Relaxed structures: F-43m CdTe(110) on C2/c CaAl4O7(11-1)

4 cells of CdTe(110) on 2 of CaAl4O7(11-1), with [1-1-2] along [112]; the film is strained by +4.9% and +1.8% in the plane and −2.9% along its normal. The learned potential PET-MAD placed the film on the substrate, for up to three pairs of terminations. DFT then relaxed up to 6 Å on each side of the interface, with the rest of the substrate held and the rest of the film rigid, and the same atoms of each slab alone.

The interface (64 Al, 16 Ca, 40 Cd, 112 O and 40 Te atoms), relaxed in r2SCAN+rVV10:
272
Lattice="-1.4728 8.2568 0 -15.5889 0 0 0 0 53.76" pbc="T T F"
O -16.374 6.579 7.084
O -8.579 6.579 7.084
Ca -8.796 4.401 7.595
Ca -1.001 4.401 7.595
O -14.166 4.247 7.732
O -6.372 4.247 7.732
Ca -14.64 7.727 7.693
Ca -6.846 7.727 7.693
O -9.633 0.109 7.847
O -1.838 0.109 7.847
O -11.106 2.694 7.972
O -3.312 2.694 7.972
Al -9.882 7.156 8.146
Al -2.088 7.156 8.146
Al -12.831 3.06 8.208
Al -5.037 3.06 8.208
O -13.705 1.559 8.321
O -5.911 1.559 8.321
O -10.531 5.545 8.503
O -2.736 5.545 8.503
Al -10.139 1.45 8.826
Al -2.345 1.45 8.826
Al -14.162 4.997 9.34
Al -6.367 4.997 9.34
O -8.581 2.256 9.484
O -0.786 2.256 9.484
O -13.819 6.695 9.493
O -6.024 6.695 9.493
O -16.682 7.832 9.493
O -8.887 7.832 9.493
Al -14.855 1.274 9.619
Al -7.061 1.274 9.619
O -12.778 3.996 9.784
O -4.984 3.996 9.784
Al -11.255 4.877 9.89
Al -3.46 4.877 9.89
O -15.645 4.803 10.209
O -7.851 4.803 10.209
O -10.947 0.852 10.265
O -3.152 0.852 10.265
Al -12.816 7.487 10.7
Al -5.022 7.487 10.7
Al -8.743 3.452 10.854
Al -0.949 3.452 10.854
O -10.437 3.726 10.879
O -2.642 3.726 10.879
O -11.549 6.265 10.987
O -3.755 6.265 10.987
O -14.134 1.611 11.185
O -6.34 1.611 11.185
Ca -15.922 6.915 11.455
Ca -8.128 6.915 11.455
Ca -11.916 2.213 11.9
Ca -4.122 2.213 11.9
O -13.752 7.599 12.187
O -5.958 7.599 12.187
O -16.108 2.957 12.511
O -8.313 2.957 12.511
Al -11.212 5.556 12.566
Al -3.417 5.556 12.566
O -9.472 5.414 12.73
O -1.677 5.414 12.73
Al -14.888 1.672 12.771
Al -7.094 1.672 12.771
O -15.469 0.062 13.039
O -7.675 0.062 13.039
O -12.254 4.252 12.99
O -4.46 4.252 12.99
Al -8.656 4.234 13.739
Al -0.861 4.234 13.739
O -11.535 6.855 13.775
O -3.74 6.855 13.775
Al -13.052 7.807 13.787
Al -5.257 7.807 13.787
O -11.085 1.224 14.011
O -3.291 1.224 14.011
O -13.868 2.277 14.052
O -6.074 2.277 14.052
Al -13.375 3.951 14.276
Al -5.58 3.951 14.276
O -14.892 4.902 14.288
O -7.097 4.902 14.288
Al -9.976 7.524 14.324
Al -2.182 7.524 14.324
O -9.484 3.439 15.024
O -1.69 3.439 15.024
O -14.172 7.506 15.073
O -6.378 7.506 15.073
Al -10.066 1.829 15.292
Al -2.271 1.829 15.292
O -9.16 6.344 15.333
O -1.366 6.344 15.333
Al -15.215 6.202 15.498
Al -7.42 6.202 15.498
O -8.846 0.544 15.552
O -1.051 0.544 15.552
O -12.697 4.173 15.87
O -4.902 4.173 15.87
Ca -13.125 1.313 16.068
Ca -5.331 1.313 16.068
Ca -10.545 4.79 16.598
Ca -2.75 4.79 16.598
O -10.973 1.931 16.796
O -3.179 1.931 16.796
O -14.824 5.559 17.114
O -7.03 5.559 17.114
Al -9.928 8.159 17.168
Al -2.134 8.159 17.168
O -15.982 8.016 17.332
O -8.188 8.016 17.332
Al -13.604 4.274 17.374
Al -5.81 4.274 17.374
O -14.186 2.665 17.642
O -6.391 2.665 17.642
O -10.971 6.854 17.593
O -3.176 6.854 17.593
Al -15.166 6.837 18.341
Al -7.372 6.837 18.341
O -8.778 1.201 18.378
O -0.984 1.201 18.378
Al -10.295 2.153 18.389
Al -2.501 2.153 18.389
O -9.802 3.827 18.613
O -2.007 3.827 18.613
O -12.584 4.879 18.655
O -4.79 4.879 18.655
Al -15.014 1.87 18.927
Al -7.22 1.87 18.927
Al -12.091 6.554 18.879
Al -4.297 6.554 18.879
O -13.608 7.505 18.89
O -5.814 7.505 18.89
O -15.993 6.037 19.623
O -8.222 6.042 19.613
O -3.575 1.81 19.692
O -11.409 1.862 19.688
O -14.193 0.707 19.948
O -6.415 0.672 19.943
Al -8.769 4.428 19.898
Al -0.968 4.422 19.887
Al -12.456 0.551 20.069
Al -4.667 0.576 20.246
O -15.337 3.135 20.174
O -7.569 3.116 20.174
O -3.591 6.875 20.431
O -11.411 6.628 20.458
Ca -3.992 3.892 20.585
Ca -11.787 3.959 20.692
Ca -1.508 7.444 21.128
Ca -9.272 7.419 21.193
O -9.645 4.525 21.422
O -1.851 4.474 21.412
O -13.521 8.109 21.663
O -5.306 2.265 21.781
Al -14.877 2.516 21.787
Al -7.046 2.517 21.776
O -13.143 2.373 21.93
O -5.679 8.231 21.919
Al -12.267 6.841 21.954
Al -4.454 6.906 21.975
O -5 5.265 22.054
O -0.264 1.207 22.34
O -7.963 1.217 22.446
O -12.942 5.349 22.487
Al -12.261 1.191 22.826
O -7.296 3.87 22.919
Al -8.822 4.822 22.945
Al -1.023 4.798 22.904
O -16.057 6.466 22.913
O -15.133 3.788 22.997
O -8.239 6.476 22.972
O -11.126 7.481 23.037
O -10.69 1.941 23.129
O -3.26 7.381 23.147
Al -4.594 1.412 23.17
Al -9.315 0.832 23.428
Al -5.739 4.552 23.431
Al -1.417 0.737 23.515
O -2.86 1.693 23.846
Al -13.626 4.394 23.767
Al -14.826 6.902 23.986
O -4.808 3.218 24.113
O -12.864 0.266 24.194
Al -7.246 7.016 24.248
O -9.756 4.441 24.319
O -5.529 0.493 24.412
O -1.873 4.365 24.353
Al -10.791 3.151 24.468
O -5.906 5.929 24.52
O -12.526 3.311 24.609
Al -3.165 3.266 24.664
O -14.385 5.536 24.942
Te -9.844 1.209 26.123
Te -15.605 1.574 26.105
Cd -12.811 1.596 26.076
Cd -6.732 1.031 26.222
Cd -16.047 4.455 26.166
Cd -5.496 5.864 26.706
Te -8.265 6.482 26.761
Te -3.424 4.032 27.134
Te -11.66 3.777 28.439
Te -15.738 6.067 28.533
Te -4.46 7.927 28.542
Cd -0.23 0.297 28.651
Cd -8.909 4.456 28.665
Te -7.125 2.166 28.759
Cd -4.323 2.076 28.901
Cd -12.999 6.112 29.068
Cd -7.928 0.314 30.859
Te -15.023 1.931 30.859
Cd -12.194 2.378 30.859
Te -3.7 3.995 30.859
Cd -0.87 4.443 30.859
Te -7.965 6.059 30.859
Cd -5.136 6.507 30.859
Te -12.231 8.124 30.859
Cd -0.134 0.314 33.1
Te -7.229 1.931 33.1
Cd -4.399 2.378 33.1
Te -11.494 3.995 33.1
Cd -8.665 4.443 33.1
Te -15.76 6.059 33.1
Cd -12.93 6.507 33.1
Te -4.436 8.124 33.1
Cd -7.928 0.314 35.341
Te -15.023 1.931 35.341
Cd -12.194 2.378 35.341
Te -3.7 3.995 35.341
Cd -0.87 4.443 35.341
Te -7.965 6.059 35.341
Cd -5.136 6.507 35.341
Te -12.231 8.124 35.341
Cd -0.134 0.314 37.582
Te -7.229 1.931 37.582
Cd -4.399 2.378 37.582
Te -11.494 3.995 37.582
Cd -8.665 4.443 37.582
Te -15.76 6.059 37.582
Cd -12.93 6.507 37.582
Te -4.436 8.124 37.582
Cd -7.928 0.314 39.823
Te -15.023 1.931 39.823
Cd -12.194 2.378 39.823
Te -3.7 3.995 39.823
Cd -0.87 4.443 39.823
Te -7.965 6.059 39.823
Cd -5.136 6.507 39.823
Te -12.231 8.124 39.823
Cd -0.134 0.314 42.065
Te -7.229 1.931 42.065
Cd -4.399 2.378 42.065
Te -11.494 3.995 42.065
Cd -8.665 4.443 42.065
Te -15.76 6.059 42.065
Cd -12.93 6.507 42.065
Te -4.436 8.124 42.065
Te -15.017 1.964 44.291
Te -3.693 4.028 44.291
Te -7.959 6.092 44.291
Te -12.224 8.156 44.291
Cd -7.928 0.344 44.371
Cd -12.193 2.408 44.371
Cd -0.87 4.472 44.371
Cd -5.135 6.536 44.371
Cd -4.594 1.927 45.914
Cd -8.859 3.992 45.914
Cd -13.124 6.056 45.914
Cd -1.801 8.12 45.914
Te -7.283 1.817 46.681
Te -11.548 3.881 46.681
Te -15.813 5.945 46.681
Te -4.49 8.009 46.681

The strained slab of F-43m CdTe(110) alone (40 Cd and 40 Te atoms), relaxed in r2SCAN+rVV10:
80
Lattice="-1.4728 8.2568 0 -15.5889 0 0 0 0 33.6" pbc="T T F"
Te -15.094 1.828 6.582
Te -3.768 3.893 6.587
Te -8.035 5.958 6.586
Te -12.303 8.022 6.584
Cd -12.406 1.94 7.349
Cd -1.081 4.004 7.35
Cd -5.347 6.067 7.351
Cd -9.616 8.131 7.353
Cd -0.152 0.354 8.892
Cd -4.418 2.418 8.892
Cd -8.685 4.483 8.892
Cd -12.949 6.546 8.892
Te -7.247 1.975 8.976
Te -11.513 4.037 8.974
Te -15.777 6.103 8.975
Te -4.453 8.166 8.976
Cd -7.95 0.323 11.195
Te -15.045 1.94 11.195
Cd -12.215 2.387 11.195
Te -3.721 4.004 11.195
Cd -0.892 4.451 11.195
Te -7.987 6.068 11.195
Cd -5.157 6.516 11.195
Te -12.252 8.133 11.195
Cd -0.155 0.323 13.437
Te -7.25 1.94 13.437
Cd -4.421 2.387 13.437
Te -11.516 4.004 13.437
Cd -8.686 4.451 13.437
Te -15.781 6.068 13.437
Cd -12.952 6.516 13.437
Te -4.458 8.133 13.437
Cd -7.95 0.323 15.678
Te -15.045 1.94 15.678
Cd -12.215 2.387 15.678
Te -3.721 4.004 15.678
Cd -0.892 4.451 15.678
Te -7.987 6.068 15.678
Cd -5.157 6.516 15.678
Te -12.252 8.133 15.678
Cd -0.155 0.323 17.919
Te -7.25 1.94 17.919
Cd -4.421 2.387 17.919
Te -11.516 4.004 17.919
Cd -8.686 4.451 17.919
Te -15.781 6.068 17.919
Cd -12.952 6.516 17.919
Te -4.458 8.133 17.919
Cd -7.95 0.323 20.16
Te -15.045 1.94 20.16
Cd -12.215 2.387 20.16
Te -3.721 4.004 20.16
Cd -0.892 4.451 20.16
Te -7.987 6.068 20.16
Cd -5.157 6.516 20.16
Te -12.252 8.133 20.16
Cd -0.155 0.323 22.401
Te -7.25 1.94 22.401
Cd -4.421 2.387 22.401
Te -11.516 4.004 22.401
Cd -8.686 4.451 22.401
Te -15.781 6.068 22.401
Cd -12.952 6.516 22.401
Te -4.458 8.133 22.401
Te -15.038 1.972 24.628
Te -3.715 4.037 24.628
Te -7.98 6.101 24.628
Te -12.246 8.165 24.628
Cd -7.949 0.352 24.707
Cd -12.215 2.417 24.707
Cd -0.891 4.481 24.707
Cd -5.157 6.545 24.707
Cd -4.615 1.936 26.251
Cd -8.88 4 26.251
Cd -13.146 6.065 26.251
Cd -1.823 8.129 26.251
Te -7.304 1.826 27.018
Te -11.569 3.89 27.018
Te -15.835 5.954 27.018
Te -4.511 8.018 27.018

The interface (64 Al, 16 Ca, 40 Cd, 112 O and 40 Te atoms), relaxed in r2SCAN+rVV10:
272
Lattice="-1.4728 8.2568 0 -15.5889 0 0 0 0 53.76" pbc="T T F"
O -14.312 4.277 7.163
O -6.517 4.277 7.163
Ca -8.809 3.909 7.357
Ca -1.014 3.909 7.357
O -9.816 0.108 7.464
O -2.022 0.108 7.464
O -11.147 2.795 7.596
O -3.352 2.795 7.596
Al -12.96 3.073 7.679
Al -5.165 3.073 7.679
O -13.828 1.622 7.809
O -6.033 1.622 7.809
O -10.386 5.51 7.964
O -2.591 5.51 7.964
Al -10.286 7.218 8.17
Al -2.492 7.218 8.17
Al -10.325 1.45 8.433
Al -2.53 1.45 8.433
Al -14.259 5.114 8.735
Al -6.465 5.114 8.735
O -8.659 2.191 8.999
O -0.865 2.191 8.999
Al -14.841 1.224 9.114
Al -7.046 1.224 9.114
O -14.025 6.747 9.144
O -6.231 6.747 9.144
O -12.86 4.112 9.175
O -5.066 4.112 9.175
O -16.841 7.814 9.162
O -9.047 7.814 9.162
Al -11.273 4.798 9.316
Al -3.479 4.798 9.316
O -15.753 4.726 9.575
O -7.958 4.726 9.575
O -10.964 0.835 9.914
O -3.17 0.835 9.914
Al -12.902 7.456 10.222
Al -5.108 7.456 10.222
Al -8.781 3.41 10.359
Al -0.986 3.41 10.359
O -10.485 3.694 10.375
O -2.691 3.694 10.375
O -11.525 6.261 10.392
O -3.73 6.261 10.392
O -14.131 1.602 10.687
O -6.337 1.602 10.687
Ca -15.863 6.87 10.96
Ca -8.068 6.87 10.96
Ca -11.951 2.191 11.463
Ca -4.157 2.191 11.463
O -13.774 7.55 11.735
O -5.979 7.55 11.735
O -16.088 2.969 11.993
O -8.294 2.969 11.993
Al -11.206 5.557 12.049
Al -3.411 5.557 12.049
O -9.472 5.414 12.224
O -1.677 5.414 12.224
Al -14.888 1.672 12.265
Al -7.094 1.672 12.265
O -15.469 0.062 12.533
O -7.675 0.062 12.533
O -12.254 4.252 12.484
O -4.46 4.252 12.484
Al -8.656 4.234 13.232
Al -0.861 4.234 13.232
O -11.535 6.855 13.269
O -3.74 6.855 13.269
Al -13.052 7.807 13.28
Al -5.257 7.807 13.28
O -11.085 1.224 13.504
O -3.291 1.224 13.504
O -13.868 2.277 13.546
O -6.074 2.277 13.546
Al -13.375 3.951 13.77
Al -5.58 3.951 13.77
O -14.892 4.902 13.781
O -7.097 4.902 13.781
Al -9.976 7.524 13.818
Al -2.182 7.524 13.818
O -9.484 3.439 14.517
O -1.69 3.439 14.517
O -14.172 7.506 14.567
O -6.378 7.506 14.567
Al -10.066 1.829 14.786
Al -2.271 1.829 14.786
O -9.16 6.344 14.827
O -1.366 6.344 14.827
O -8.846 0.544 15.046
O -1.051 0.544 15.046
Al -15.215 6.202 14.991
Al -7.42 6.202 14.991
O -12.697 4.173 15.363
O -4.902 4.173 15.363
Ca -13.125 1.313 15.561
Ca -5.331 1.313 15.561
Ca -10.545 4.79 16.091
Ca -2.75 4.79 16.091
O -10.973 1.931 16.29
O -3.179 1.931 16.29
O -14.824 5.559 16.607
O -7.03 5.559 16.607
Al -9.928 8.159 16.662
Al -2.134 8.159 16.662
O -15.982 8.016 16.826
O -8.188 8.016 16.826
Al -13.604 4.274 16.867
Al -5.81 4.274 16.867
O -14.186 2.665 17.136
O -6.391 2.665 17.136
O -10.971 6.854 17.086
O -3.176 6.854 17.086
Al -15.166 6.837 17.835
Al -7.372 6.837 17.835
O -8.778 1.201 17.871
O -0.984 1.201 17.871
Al -10.295 2.153 17.883
Al -2.501 2.153 17.883
O -9.802 3.827 18.107
O -2.007 3.827 18.107
O -12.584 4.879 18.148
O -4.79 4.879 18.148
Al -15.014 1.87 18.421
Al -7.22 1.87 18.421
Al -12.091 6.554 18.372
Al -4.297 6.554 18.372
O -13.608 7.505 18.384
O -5.814 7.505 18.384
O -15.995 6.041 19.12
O -8.2 6.041 19.12
O -11.415 1.852 19.169
O -3.621 1.852 19.169
O -14.218 0.659 19.386
Al -8.776 4.443 19.403
Al -0.957 4.442 19.405
Al -12.491 0.556 19.518
O -6.422 0.699 19.463
Al -4.677 0.559 19.715
O -7.559 3.146 19.661
O -15.346 3.154 19.656
O -11.37 6.716 19.92
O -3.553 6.843 19.896
Ca -3.888 3.932 20.06
Ca -11.751 3.909 20.197
Ca -9.332 7.483 20.634
Ca -1.444 7.44 20.747
O -9.566 4.509 20.981
O -1.698 4.522 21.021
O -13.589 8.083 21.099
O -13.219 2.402 21.295
O -5.28 2.359 21.261
Al -14.931 2.646 21.309
Al -7.017 2.632 21.258
Al -4.427 6.849 21.416
Al -12.293 6.88 21.392
O -5.863 8.017 21.388
O -4.962 5.2 21.507
O -12.759 5.272 21.792
O -0.242 1.298 21.858
O -7.951 1.383 22.039
Al -12.36 1.207 22.176
O -10.832 2.05 22.341
O -8.289 6.58 22.401
Al -8.79 4.919 22.509
O -3.242 7.424 22.495
O -11.202 7.617 22.482
O -7.224 3.905 22.59
Al -0.977 4.862 22.609
Al -4.566 1.761 22.72
O -15.016 3.835 22.703
O -16.028 6.529 22.683
Al -9.468 0.996 22.82
Al -6.868 7.398 22.935
Al -1.397 0.738 23.041
Al -5.642 4.748 23.023
O -2.853 1.803 23.128
Al -13.437 4.627 23.225
O -13.066 0.549 23.607
O -5.597 0.722 23.669
O -4.732 3.369 23.75
O -5.877 6.278 23.77
Al -10.751 3.021 23.862
O -9.746 4.44 23.897
Al -15.018 7.172 23.916
O -1.887 4.429 23.997
O -12.474 3.417 24.13
Al -3.009 3.215 24.242
Ca -7.264 2.128 24.318
O -9.497 1.806 24.416
O -13.957 5.864 24.372
O -0.649 0.886 24.599
Ca -14.402 2.068 24.58
Te -10.807 7.016 26.06
Te -6.693 4.533 26.338
Cd -9.473 4.639 26.275
Cd -2.631 8.119 26.366
Cd -13.305 5.986 26.502
Te -2.81 2.288 26.706
Te -15.35 7.993 26.76
Cd -5.465 2.351 27.415
Te -10.274 2.587 28.343
Cd -12.989 1.812 28.521
Te -14.456 4.29 28.471
Te -3.289 6.481 28.523
Cd -10.63 8.196 28.541
Cd -1.711 4.078 28.59
Cd -6.076 6.079 28.616
Te -6.258 0.125 28.759
Te -13.845 0.279 30.782
Cd -5.351 1.896 30.782
Te -2.522 2.344 30.782
Cd -9.617 3.96 30.782
Te -6.787 4.408 30.782
Cd -13.882 6.025 30.782
Te -11.053 6.472 30.782
Cd -2.559 8.089 30.782
Te -6.051 0.279 33.024
Cd -13.146 1.896 33.023
Te -10.316 2.344 33.024
Cd -1.822 3.96 33.023
Te -14.582 4.408 33.024
Cd -6.088 6.025 33.023
Te -3.258 6.472 33.024
Cd -10.353 8.089 33.023
Te -13.845 0.279 35.265
Cd -5.351 1.896 35.265
Te -2.522 2.344 35.265
Cd -9.617 3.96 35.265
Te -6.787 4.408 35.265
Cd -13.882 6.025 35.265
Te -11.053 6.472 35.265
Cd -2.559 8.089 35.265
Te -6.051 0.279 37.506
Cd -13.146 1.896 37.506
Te -10.316 2.344 37.506
Cd -1.822 3.96 37.506
Te -14.582 4.408 37.506
Cd -6.088 6.025 37.506
Te -3.258 6.472 37.506
Cd -10.353 8.089 37.506
Te -13.845 0.279 39.747
Cd -5.351 1.896 39.747
Te -2.522 2.344 39.747
Cd -9.617 3.96 39.747
Te -6.787 4.408 39.747
Cd -13.882 6.025 39.747
Te -11.053 6.472 39.747
Cd -2.559 8.089 39.747
Te -6.051 0.279 41.988
Cd -13.146 1.896 41.988
Te -10.316 2.344 41.988
Cd -1.822 3.96 41.988
Te -14.582 4.408 41.988
Cd -6.088 6.025 41.988
Te -3.258 6.472 41.988
Cd -10.353 8.089 41.988
Te -13.852 0.247 44.215
Te -2.528 2.311 44.215
Te -6.793 4.375 44.215
Te -11.059 6.439 44.215
Cd -5.352 1.867 44.294
Cd -9.617 3.931 44.294
Cd -13.882 5.995 44.294
Cd -2.559 8.059 44.294
Cd -8.686 0.283 45.837
Cd -12.951 2.347 45.837
Cd -1.628 4.412 45.837
Cd -5.893 6.476 45.837
Te -5.997 0.394 46.605
Te -10.262 2.458 46.605
Te -14.528 4.522 46.605
Te -3.204 6.586 46.605

The interface (64 Al, 16 Ca, 40 Cd, 112 O and 40 Te atoms), relaxed in r2SCAN+rVV10:
272
Lattice="-1.4728 8.2568 0 -15.5889 0 0 0 0 53.76" pbc="T T F"
O -9.563 0.185 6.919
O -1.769 0.185 6.919
O -10.932 2.745 7.161
O -3.138 2.745 7.161
O -13.915 1.76 7.274
O -6.12 1.76 7.274
Al -12.592 2.747 7.283
Al -4.797 2.747 7.283
O -10.217 5.603 7.437
O -2.423 5.603 7.437
Al -10.016 7.266 7.538
Al -2.221 7.266 7.538
Al -9.992 1.502 7.938
Al -2.197 1.502 7.938
O -12.864 4.308 8.069
O -5.07 4.308 8.069
Al -11.187 4.862 8.617
Al -3.393 4.862 8.617
Al -14.228 5.25 8.551
Al -6.433 5.25 8.551
O -14.009 6.902 8.563
O -6.215 6.902 8.563
Al -14.795 1.302 8.685
Al -7 1.302 8.685
O -8.529 2.226 8.696
O -0.734 2.226 8.696
O -16.715 7.874 8.697
O -8.921 7.874 8.697
O -10.884 0.909 9.339
O -3.09 0.909 9.339
O -15.539 4.788 9.478
O -7.745 4.788 9.478
Al -12.844 7.548 9.664
Al -5.049 7.548 9.664
O -10.544 3.791 9.828
O -2.75 3.791 9.828
O -11.632 6.208 9.84
O -3.838 6.208 9.84
Al -8.821 3.491 9.885
Al -1.026 3.491 9.885
O -14.008 1.663 10.224
O -6.214 1.663 10.224
Ca -15.85 6.936 10.543
Ca -8.056 6.936 10.543
Ca -11.858 2.172 11.025
Ca -4.064 2.172 11.025
O -13.723 7.63 11.188
O -5.928 7.63 11.188
O -8.366 2.93 11.515
O -0.571 2.93 11.515
Al -11.218 5.55 11.486
Al -3.424 5.55 11.486
O -9.48 5.432 11.736
O -1.685 5.432 11.736
Al -14.9 1.679 11.751
Al -7.105 1.679 11.751
O -12.31 4.287 11.939
O -4.516 4.287 11.939
O -15.469 0.062 12.024
O -7.675 0.062 12.024
Al -8.656 4.234 12.723
Al -0.861 4.234 12.723
O -11.535 6.855 12.759
O -3.74 6.855 12.759
Al -13.052 7.807 12.771
Al -5.257 7.807 12.771
O -11.085 1.224 12.995
O -3.291 1.224 12.995
O -13.868 2.277 13.036
O -6.074 2.277 13.036
Al -13.375 3.951 13.26
Al -5.58 3.951 13.26
O -14.892 4.902 13.272
O -7.097 4.902 13.272
Al -9.976 7.524 13.309
Al -2.182 7.524 13.309
O -9.484 3.439 14.008
O -1.69 3.439 14.008
O -14.172 7.506 14.057
O -6.378 7.506 14.057
Al -10.066 1.829 14.276
Al -2.271 1.829 14.276
O -9.16 6.344 14.317
O -1.366 6.344 14.317
O -8.846 0.544 14.536
O -1.051 0.544 14.536
Al -15.215 6.202 14.482
Al -7.42 6.202 14.482
O -12.697 4.173 14.854
O -4.902 4.173 14.854
Ca -13.125 1.313 15.052
Ca -5.331 1.313 15.052
Ca -10.545 4.79 15.582
Ca -2.75 4.79 15.582
O -10.973 1.931 15.78
O -3.179 1.931 15.78
O -14.824 5.559 16.098
O -7.03 5.559 16.098
Al -9.928 8.159 16.152
Al -2.134 8.159 16.152
O -15.982 8.016 16.317
O -8.188 8.016 16.317
Al -13.604 4.274 16.358
Al -5.81 4.274 16.358
O -14.186 2.665 16.626
O -6.391 2.665 16.626
O -10.971 6.854 16.576
O -3.176 6.854 16.576
Al -15.166 6.837 17.325
Al -7.372 6.837 17.325
O -8.778 1.201 17.362
O -0.984 1.201 17.362
Al -10.295 2.153 17.373
Al -2.501 2.153 17.373
O -9.802 3.827 17.597
O -2.007 3.827 17.597
O -12.584 4.879 17.639
O -4.79 4.879 17.639
Al -15.014 1.87 17.911
Al -7.22 1.87 17.911
Al -12.091 6.554 17.863
Al -4.297 6.554 17.863
O -13.608 7.505 17.875
O -5.814 7.505 17.875
O -15.995 6.041 18.61
O -8.2 6.041 18.61
O -11.415 1.852 18.66
O -3.621 1.852 18.66
O -14.198 0.69 18.92
O -6.404 0.69 18.92
Al -8.782 4.432 18.879
Al -0.987 4.432 18.879
Al -12.458 0.547 19.084
Al -4.664 0.547 19.084
O -15.356 3.147 19.138
O -7.562 3.147 19.138
O -3.607 6.82 19.437
O -11.394 6.711 19.454
Ca -3.992 3.83 19.679
Ca -11.811 3.955 19.687
Ca -1.481 7.487 20.119
Ca -9.229 7.412 20.259
O -1.86 4.49 20.391
O -9.555 4.496 20.47
O -5.868 8.03 20.654
O -13.512 8.189 20.709
Al -14.886 2.643 20.797
Al -7.228 2.574 20.788
O -5.534 2.283 20.941
O -13.155 2.414 20.863
Al -4.572 6.827 20.898
Al -12.327 6.864 20.943
O -8.295 1.298 21.22
O -4.994 5.166 21.176
O -12.913 5.276 21.278
O -0.244 1.293 21.364
Al -4.652 1.088 21.84
O -3.119 1.976 21.834
Al -12.418 1.224 21.901
Al -1.17 4.87 21.948
O -16.344 6.55 22.021
O -15.243 3.886 22.091
Al -8.876 4.762 22.068
O -11.235 7.466 22.141
O -3.58 7.615 22.117
O -7.344 3.768 22.212
Al -1.682 1.037 22.285
O -8.353 6.423 22.305
Al -9.397 0.886 22.512
O -10.91 1.868 22.635
Al -5.659 4.47 22.63
Al -13.776 4.815 22.726
O -13.435 0.647 23.142
O -2.342 4.568 23.216
O -5.312 0.322 23.258
Al -3.037 2.985 23.348
O -10.099 4.496 23.291
Al -15.521 7.279 23.413
O -4.785 3.213 23.563
O -5.723 5.888 23.641
Al -7.166 6.875 23.61
Al -11.255 3.28 23.69
O -12.965 3.541 23.651
O -14.224 6.157 23.716
O -1.689 1.891 23.857
O -8.608 0.781 24.03
Ca -3.263 6.484 23.99
Ca -6.734 1.838 24.078
Ca -14.958 1.98 24.099
Ca -10.169 6.767 24.077
O -16.843 7.759 24.519
O -8.158 6.554 25.031
Te -10.762 3.543 26.412
Te -15.456 4.964 26.434
Cd -8.108 4.958 26.414
Cd -16.768 7.526 26.684
Te -4.076 7.608 26.759
Cd -12.809 5.44 26.876
Te -6.762 2.278 27.069
Cd -4.094 1.605 27.227
Te -14.439 1.241 28.624
Te -11.803 7.553 28.581
Cd -7.569 0.062 28.654
Cd -11.635 1.879 28.704
Te -3.106 3.6 28.909
Cd -15.843 3.768 28.893
Cd -4.744 5.946 28.89
Te -7.569 5.875 28.983
Te -6.711 1.438 31.013
Cd -3.882 1.885 31.013
Te -10.977 3.502 31.013
Cd -8.147 3.949 31.013
Te -15.242 5.566 31.013
Cd -12.413 6.013 31.013
Te -3.919 7.63 31.013
Cd -16.678 8.078 31.013
Te -14.506 1.438 33.255
Cd -11.676 1.885 33.255
Te -3.182 3.502 33.255
Cd -15.942 3.949 33.255
Te -7.448 5.566 33.255
Cd -4.618 6.013 33.255
Te -11.713 7.63 33.255
Cd -8.884 8.078 33.255
Te -6.711 1.438 35.496
Cd -3.882 1.885 35.496
Te -10.977 3.502 35.496
Cd -8.147 3.949 35.496
Te -15.242 5.566 35.496
Cd -12.413 6.013 35.496
Te -3.919 7.63 35.496
Cd -16.678 8.078 35.496
Te -14.506 1.438 37.737
Cd -11.676 1.885 37.737
Te -3.182 3.502 37.737
Cd -15.942 3.949 37.737
Te -7.448 5.566 37.737
Cd -4.618 6.013 37.737
Te -11.713 7.63 37.737
Cd -8.884 8.078 37.737
Te -6.711 1.438 39.978
Cd -3.882 1.885 39.978
Te -10.977 3.502 39.978
Cd -8.147 3.949 39.978
Te -15.242 5.566 39.978
Cd -12.413 6.013 39.978
Te -3.919 7.63 39.978
Cd -16.678 8.078 39.978
Te -14.506 1.438 42.219
Cd -11.676 1.885 42.219
Te -3.182 3.502 42.219
Cd -15.942 3.949 42.219
Te -7.448 5.566 42.219
Cd -4.618 6.013 42.219
Te -11.713 7.63 42.219
Cd -8.884 8.078 42.219
Te -6.705 1.47 44.446
Te -10.97 3.534 44.446
Te -15.236 5.599 44.446
Te -3.912 7.663 44.446
Cd -3.881 1.915 44.525
Cd -8.147 3.979 44.525
Cd -12.412 6.043 44.525
Cd -16.678 8.107 44.525
Cd -11.87 1.434 46.068
Cd -16.136 3.498 46.068
Cd -4.812 5.562 46.068
Cd -9.078 7.627 46.068
Te -14.56 1.323 46.836
Te -3.236 3.388 46.836
Te -7.501 5.452 46.836
Te -11.767 7.516 46.836
